Relaxed structures from a DFT study of the etch step *Hf + *NH2 + HF(g) + NH3(g) → *Hf-F + NH3(g) + NH3(g) (HF turning NH2 into NH3, with NH3 as the proton's relay) on aminated monoclinic HfO2(001), with 3.8 bridging NH2 and 3.8 bridging OH per nm²

They can include metastable forms and reference structures, such as a clean host or a free molecule. Learned potentials proposed many of the starting structures, and made any amorphous part.

A slab (FH22Hf32N7O64), relaxed in r2SCAN+rVV10 with the first 40 atoms held:
126
Lattice="10.179 0 0 0 10.3684 0 0 0 27.5" pbc="T T F"
H 4.284 1.05 6.001
H 9.374 1.047 6
H 4.287 6.232 6
H 9.374 6.232 6.001
H 3.098 2.048 6.49
H 8.188 2.046 6.488
H 3.101 7.232 6.486
H 8.187 7.23 6.488
N 3.767 1.36 6.815
N 8.857 1.359 6.814
N 3.769 6.544 6.813
N 8.856 6.543 6.814
O 4.429 3.962 7.258
O 9.518 3.962 7.258
O 4.428 9.146 7.258
O 9.518 9.146 7.258
H 0.518 0.019 7.366
H 5.608 0.019 7.366
H 0.519 5.203 7.366
H 5.607 5.203 7.37
O 1.145 0.739 7.639
O 6.234 0.739 7.64
O 1.146 5.924 7.638
O 6.234 5.924 7.642
Hf 2.993 4.974 8.156
Hf 8.082 4.974 8.157
Hf 2.992 10.158 8.157
Hf 8.082 10.158 8.157
Hf 5.071 2.412 8.382
Hf 10.161 2.412 8.382
Hf 5.071 7.597 8.382
Hf 10.16 7.596 8.382
O 1.775 3.385 8.637
O 6.864 3.384 8.637
O 1.775 8.568 8.637
O 6.864 8.569 8.637
O 3.574 1.24 9.471
O 8.664 1.239 9.47
O 3.574 6.424 9.47
O 8.663 6.423 9.471
O 4.038 3.897 9.776
O 9.127 3.896 9.776
O 4.037 9.082 9.776
O 9.129 9.081 9.772
O 0.785 1.687 10.323
O 5.873 1.687 10.326
O 0.784 6.871 10.323
O 5.873 6.871 10.327
Hf 2.464 2.776 10.658
Hf 7.552 2.776 10.657
Hf 2.462 7.96 10.656
Hf 7.554 7.959 10.656
Hf 4.695 0.224 11.111
Hf 9.788 0.223 11.109
Hf 4.699 5.407 11.111
Hf 9.787 5.409 11.11
O 1.318 4.296 11.373
O 6.407 4.294 11.377
O 1.317 9.479 11.375
O 6.405 9.48 11.369
O 3.128 1.334 12.047
O 8.217 1.334 12.048
O 3.128 6.518 12.046
O 8.216 6.516 12.048
O 3.626 3.84 12.338
O 8.713 3.844 12.338
O 3.62 9.027 12.336
O 8.715 9.024 12.322
O 0.345 0.881 13.006
O 5.433 0.876 13.013
O 0.348 6.064 13.005
O 5.43 6.056 13.013
Hf 2.055 4.949 13.271
Hf 7.145 4.949 13.276
Hf 2.058 10.139 13.274
Hf 7.146 10.133 13.261
Hf 4.294 2.404 13.729
Hf 9.378 2.406 13.721
Hf 4.277 7.582 13.718
Hf 9.38 7.588 13.721
O 0.89 3.472 14.041
O 5.969 8.657 14.033
O 5.987 3.468 14.05
O 0.881 8.676 14.054
O 2.72 1.278 14.615
O 7.804 1.279 14.617
O 2.703 6.462 14.612
O 7.793 6.467 14.612
O 3.187 3.936 14.908
O 8.28 3.946 14.92
O 3.184 9.122 14.915
O 8.265 9.132 14.872
O 10.059 1.792 15.735
O 4.967 6.991 15.733
O 10.057 6.991 15.732
O 4.978 1.807 15.768
Hf 1.679 2.758 15.989
Hf 6.779 2.757 16.007
Hf 6.755 7.943 15.966
Hf 1.665 7.951 16.004
Hf 3.757 0.209 16.241
Hf 8.839 0.215 16.211
Hf 3.745 5.399 16.229
Hf 8.828 5.42 16.247
O 0.51 4.444 16.696
O 5.61 4.454 16.695
O 0.488 9.632 16.745
O 5.619 9.606 16.73
H 1.13 5.157 16.997
H 6.222 5.174 16.998
H 1.12 10.346 17.024
O 2.316 1.224 17.134
O 2.315 6.416 17.138
O 7.389 6.449 17.14
H 6.243 10.272 17.109
O 7.456 1.226 17.158
F 8.047 8.991 17.345
N 2.974 3.825 17.56
N 8.056 3.844 17.58
N 2.97 9.015 17.573
H 3.64 3.134 17.885
H 8.724 3.159 17.915
H 3.632 8.322 17.902
H 2.455 4.131 18.375
H 7.531 4.153 18.39
H 2.45 9.325 18.386

A slab (FH22Hf32N7O64), relaxed in r2SCAN+rVV10 with the first 40 atoms held:
126
Lattice="10.179 0 0 0 10.3684 0 0 0 27.5" pbc="T T F"
H 4.28 1.05 6
H 9.37 1.05 6
H 4.29 6.23 6
H 9.37 6.23 6
H 3.1 2.05 6.49
H 8.19 2.05 6.49
H 3.1 7.23 6.49
H 8.19 7.23 6.49
N 3.77 1.36 6.82
N 8.86 1.36 6.81
N 3.77 6.54 6.81
N 8.86 6.54 6.81
O 4.43 3.96 7.26
O 9.52 3.96 7.26
O 4.43 9.15 7.26
O 9.52 9.15 7.26
H 0.52 0.02 7.37
H 5.61 0.02 7.37
H 0.52 5.2 7.37
H 5.61 5.2 7.37
O 1.15 0.74 7.64
O 6.23 0.74 7.64
O 1.15 5.92 7.64
O 6.23 5.92 7.64
Hf 2.99 4.97 8.16
Hf 8.08 4.97 8.16
Hf 2.99 10.16 8.16
Hf 8.08 10.16 8.16
Hf 5.07 2.41 8.38
Hf 10.16 2.41 8.38
Hf 5.07 7.6 8.38
Hf 10.16 7.6 8.38
O 1.78 3.38 8.64
O 6.86 3.38 8.64
O 1.77 8.57 8.64
O 6.86 8.57 8.64
O 3.57 1.24 9.47
O 8.66 1.24 9.47
O 3.57 6.42 9.47
O 8.66 6.42 9.47
O 4.037 3.895 9.779
O 9.126 3.894 9.772
O 4.035 9.079 9.777
O 9.123 9.08 9.776
O 0.781 1.684 10.323
O 5.872 1.682 10.327
O 0.781 6.87 10.323
O 5.87 6.871 10.326
Hf 2.461 2.774 10.658
Hf 7.551 2.773 10.658
Hf 2.461 7.957 10.659
Hf 7.549 7.957 10.658
Hf 4.697 0.221 11.112
Hf 9.786 0.223 11.111
Hf 4.693 5.407 11.11
Hf 9.786 5.406 11.109
O 1.314 4.293 11.376
O 6.403 4.294 11.37
O 1.316 9.477 11.374
O 6.404 9.475 11.379
O 3.126 1.331 12.046
O 8.215 1.33 12.048
O 3.126 6.516 12.048
O 8.214 6.516 12.048
O 3.617 3.841 12.338
O 8.713 3.837 12.323
O 3.623 9.021 12.339
O 8.711 9.025 12.338
O 0.346 0.879 13.005
O 5.428 0.869 13.014
O 0.342 6.063 13.007
O 5.431 6.058 13.013
Hf 7.144 4.947 13.262
Hf 2.054 4.952 13.275
Hf 2.054 10.131 13.272
Hf 7.142 10.129 13.277
Hf 4.275 2.396 13.72
Hf 9.377 2.401 13.722
Hf 4.291 7.584 13.729
Hf 9.376 7.588 13.722
O 5.966 3.471 14.035
O 0.888 8.655 14.042
O 0.878 3.489 14.055
O 5.984 8.65 14.052
O 2.7 1.275 14.613
O 7.791 1.28 14.612
O 2.718 6.46 14.616
O 7.802 6.461 14.618
O 3.181 3.935 14.917
O 8.262 3.945 14.873
O 3.184 9.118 14.909
O 8.278 9.127 14.921
O 4.965 1.805 15.735
O 10.054 1.804 15.733
O 10.057 6.973 15.736
O 4.976 6.988 15.769
Hf 1.662 2.764 16.005
Hf 6.753 2.757 15.968
Hf 1.676 7.94 15.99
Hf 6.776 7.938 16.007
Hf 3.742 0.213 16.23
Hf 8.825 0.234 16.247
Hf 3.755 5.391 16.242
Hf 8.837 5.397 16.212
O 0.486 4.445 16.746
O 5.617 4.419 16.732
O 0.507 9.626 16.697
O 5.607 9.635 16.696
H 1.118 5.159 17.025
H 1.128 10.339 16.998
H 6.219 10.355 16.999
O 2.313 1.229 17.139
O 7.387 1.263 17.14
H 6.241 5.086 17.109
O 2.314 6.405 17.135
O 7.454 6.407 17.158
F 8.045 3.805 17.346
N 2.968 3.828 17.574
N 2.971 9.007 17.561
N 8.053 9.025 17.58
H 3.63 3.135 17.903
H 3.638 8.316 17.885
H 8.722 8.341 17.915
H 2.448 4.138 18.387
H 2.454 9.314 18.376
H 7.529 9.335 18.39

A slab (FH22Hf32N7O64), relaxed in r2SCAN+rVV10 with the first 40 atoms held:
126
Lattice="10.179 0 0 0 10.3684 0 0 0 27.5" pbc="T T F"
H 9.373 1.047 6
H 4.284 1.05 6.001
H 4.287 6.232 6
H 9.374 6.232 6.001
H 3.098 2.048 6.49
H 8.188 2.046 6.488
H 3.101 7.231 6.486
H 8.187 7.23 6.488
N 3.767 1.36 6.815
N 8.857 1.359 6.814
N 3.769 6.543 6.813
N 8.856 6.543 6.815
O 4.429 3.962 7.258
O 9.518 3.962 7.258
O 4.428 9.146 7.258
O 9.518 9.146 7.258
H 0.518 0.019 7.366
H 5.608 0.019 7.365
H 0.519 5.203 7.365
H 5.607 5.203 7.37
O 1.145 0.739 7.639
O 6.234 0.739 7.64
O 1.146 5.925 7.638
O 6.234 5.923 7.642
Hf 2.993 4.974 8.156
Hf 8.082 4.974 8.157
Hf 2.992 10.159 8.157
Hf 8.082 10.158 8.157
Hf 5.071 2.413 8.383
Hf 10.161 2.412 8.382
Hf 5.071 7.597 8.383
Hf 10.16 7.596 8.383
O 1.775 3.385 8.637
O 6.864 3.384 8.637
O 1.775 8.568 8.637
O 6.864 8.569 8.637
O 3.574 1.24 9.471
O 8.664 1.239 9.47
O 3.574 6.424 9.47
O 8.663 6.423 9.471
O 4.037 3.894 9.774
O 9.129 3.895 9.771
O 4.041 9.082 9.778
O 9.121 9.076 9.798
O 0.791 1.672 10.315
O 5.874 1.691 10.325
O 0.793 6.864 10.3
O 5.872 6.878 10.328
Hf 2.459 7.964 10.648
Hf 2.463 2.772 10.656
Hf 7.555 2.777 10.652
Hf 7.542 7.967 10.677
Hf 4.717 0.22 11.115
Hf 9.785 0.228 11.119
Hf 4.699 5.403 11.104
Hf 9.782 5.424 11.1
O 1.306 4.29 11.366
O 6.408 4.295 11.367
O 1.297 9.455 11.395
O 6.434 9.498 11.388
O 3.145 1.334 12.046
O 3.134 6.528 12.034
O 8.22 1.341 12.051
O 8.216 6.531 12.056
O 3.617 3.845 12.334
O 8.715 3.86 12.323
O 3.616 9.034 12.33
O 8.718 9.053 12.423
O 0.375 0.915 12.977
O 5.451 0.868 13.019
O 5.43 6.05 12.999
O 0.368 6.117 12.961
Hf 2.041 4.941 13.26
Hf 7.144 4.944 13.269
Hf 2.05 10.133 13.279
Hf 7.172 10.158 13.335
Hf 4.285 2.385 13.715
Hf 9.39 2.422 13.697
Hf 4.257 7.568 13.68
Hf 9.389 7.574 13.768
O 5.975 3.471 14.037
O 5.986 8.634 13.988
O 0.888 3.507 14.052
O 0.846 8.729 14.123
O 2.72 1.251 14.609
O 7.849 1.32 14.619
O 2.707 6.433 14.59
O 7.777 6.454 14.621
O 3.192 3.9 14.915
O 8.283 3.958 14.908
O 3.195 9.083 14.911
O 8.246 9.141 15.144
O 10.134 6.844 15.645
O 4.978 1.784 15.714
O 10.112 1.795 15.66
O 4.951 6.945 15.682
Hf 6.681 7.909 15.893
Hf 1.721 2.739 16.02
Hf 6.771 2.724 15.961
Hf 1.691 7.905 16
Hf 3.78 0.182 16.239
Hf 3.747 5.36 16.216
Hf 8.826 5.413 16.264
Hf 8.98 0.36 16.396
O 0.49 4.394 16.74
O 5.632 4.457 16.688
O 5.685 9.549 16.753
O 0.327 9.27 16.854
H 1.109 5.104 17.034
H 6.309 10.332 16.97
O 7.279 1.118 17.08
O 2.428 1.249 17.136
H 6.209 5.123 17.106
O 2.349 6.39 17.137
O 7.548 6.656 17.18
N 2.996 3.833 17.589
N 8.037 3.786 17.56
N 2.972 9.004 17.576
H 0.673 9.724 17.635
H 3.627 3.115 17.924
H 8.747 3.135 17.89
H 3.611 8.297 17.923
F 9.633 0.801 18.208
H 7.495 4.016 18.387
H 2.472 4.157 18.393
H 2.519 9.391 18.397
